Relaxed structures: In0.5625Ga0.4375As/In0.125Al0.875As0.625Sb0.375 on In0.625Ga0.375As(001)

Each layer is strained to the substrate's lattice, and an alloy is one quasirandom cell.

Bulk In0.125Al0.875As0.625Sb0.375, strained in its (001) plane (14 Al, 10 As, 2 In and 6 Sb atoms), relaxed in r2SCAN+rVV10:
32
Lattice="8.3764 0 0 0 8.3764 0 0 0 11.7456" pbc="T T T"
Al 8.355 0.106 0.828
Al 8.357 4.077 0.83
Al 4.202 0.007 0.932
Al 4.2 4.178 0.937
As 2.057 0.029 2.218
As 6.313 0.03 2.224
As 2.055 4.152 2.264
As 6.316 4.151 2.262
Al 6.383 6.301 3.529
Al 6.29 2.065 3.627
Al 1.978 6.306 3.57
Al 2.086 2.06 3.663
As 4.219 1.995 4.984
As 8.348 2.001 4.99
Sb 4.208 6.358 5.015
As 8.341 6.383 4.994
Al 8.278 0.012 6.457
In 8.299 4.189 6.456
Al 4.302 0.119 6.569
In 4.284 4.07 6.575
Sb 2.065 0.05 8.003
As 6.328 0.044 8.014
Sb 2.062 4.153 8.181
As 6.335 4.159 8.184
Al 6.297 6.316 9.413
Al 6.392 2.072 9.527
Al 2.1 6.334 9.592
Al 1.96 2.052 9.716
Sb 4.22 2.084 11.082
As 8.318 2.08 11.106
Sb 4.241 6.292 11.093
Sb 8.338 6.292 11.094

A superlattice of the two layers (22 Al, 41 As, 11 Ga, 15 In and 7 Sb atoms), relaxed in r2SCAN:
96
Lattice="8.3764 0 0 0 8.3764 0 0 0 35.2142" pbc="T T T"
In 8.365 4.198 0.631
Ga 4.204 4.134 0.706
In 8.359 8.368 0.683
In 4.201 0.069 0.755
As 2.171 4.246 2.112
As 6.21 4.166 2.176
As 6.298 0.018 2.34
As 2.073 8.296 2.277
Ga 2.11 6.216 3.605
Ga 6.266 6.225 3.607
In 2.085 2.141 3.694
Ga 6.283 2.149 3.659
As 4.191 6.185 4.996
As 8.372 6.171 4.976
As 4.301 2.184 5.124
As 8.255 2.19 5.137
Ga 4.223 4.224 6.512
Ga 8.338 4.229 6.518
In 4.225 8.333 6.534
In 8.33 8.322 6.547
As 2.096 4.195 7.837
As 2.104 0.003 8.049
As 6.277 4.296 7.956
As 6.261 8.266 8.17
In 2.117 2.165 9.529
In 6.263 2.155 9.536
In 2.115 6.221 9.526
Ga 6.263 6.218 9.529
As 4.299 6.159 11.039
As 8.268 6.249 10.951
As 0.002 2.106 11.073
As 4.19 2.21 11.163
Ga 4.23 4.227 12.596
In 8.333 4.22 12.602
In 4.228 8.332 12.556
In 8.326 8.326 12.566
As 2.191 4.305 14.004
As 6.184 4.191 14.142
As 2.094 8.247 14.076
As 6.27 8.37 14.214
In 2.121 2.109 15.465
Ga 6.246 2.111 15.547
Ga 2.113 6.253 15.518
Ga 6.26 6.26 15.555
As 8.3 2.116 16.934
As 0.01 6.248 16.907
As 4.255 2.101 17.018
As 4.174 6.266 16.952
Al 8.369 0.002 18.241
Al 8.37 4.175 18.314
Al 4.191 8.358 18.311
Al 4.19 4.198 18.36
As 2.069 0.009 19.642
As 6.304 8.367 19.624
As 2.072 4.168 19.725
As 6.3 4.183 19.703
Al 6.291 2.055 21.036
Al 1.997 6.311 21.039
Al 6.364 6.306 21.001
Al 2.085 2.052 21.097
As 4.225 1.991 22.432
As 8.343 1.999 22.434
Sb 4.207 6.363 22.514
As 8.342 6.385 22.454
Al 8.279 0.016 23.925
In 8.307 4.186 23.93
Al 4.303 0.131 24.051
In 4.282 4.059 24.062
As 6.333 0.05 25.497
Sb 2.062 0.058 25.491
Sb 2.058 4.154 25.689
As 6.342 4.16 25.677
Al 6.301 6.325 26.915
Al 6.398 2.068 27.028
Al 2.096 6.349 27.103
Al 1.956 2.046 27.229
Sb 4.226 2.074 28.592
As 8.315 2.065 28.631
Sb 4.247 6.312 28.608
Sb 8.333 6.317 28.625
Al 8.353 4.077 30.082
Al 4.213 0.017 30.227
Al 8.347 0.117 30.156
Al 4.21 4.18 30.178
As 2.078 0.046 31.541
As 6.315 4.148 31.528
As 2.061 4.154 31.489
As 6.297 0.051 31.587
Al 1.994 6.273 32.834
Al 6.386 6.272 32.84
Al 2.107 2.117 32.962
Al 6.27 2.118 32.993
As 0.007 2.085 34.294
Sb 4.198 6.211 34.319
As 8.372 6.295 34.261
As 4.182 2.184 34.386
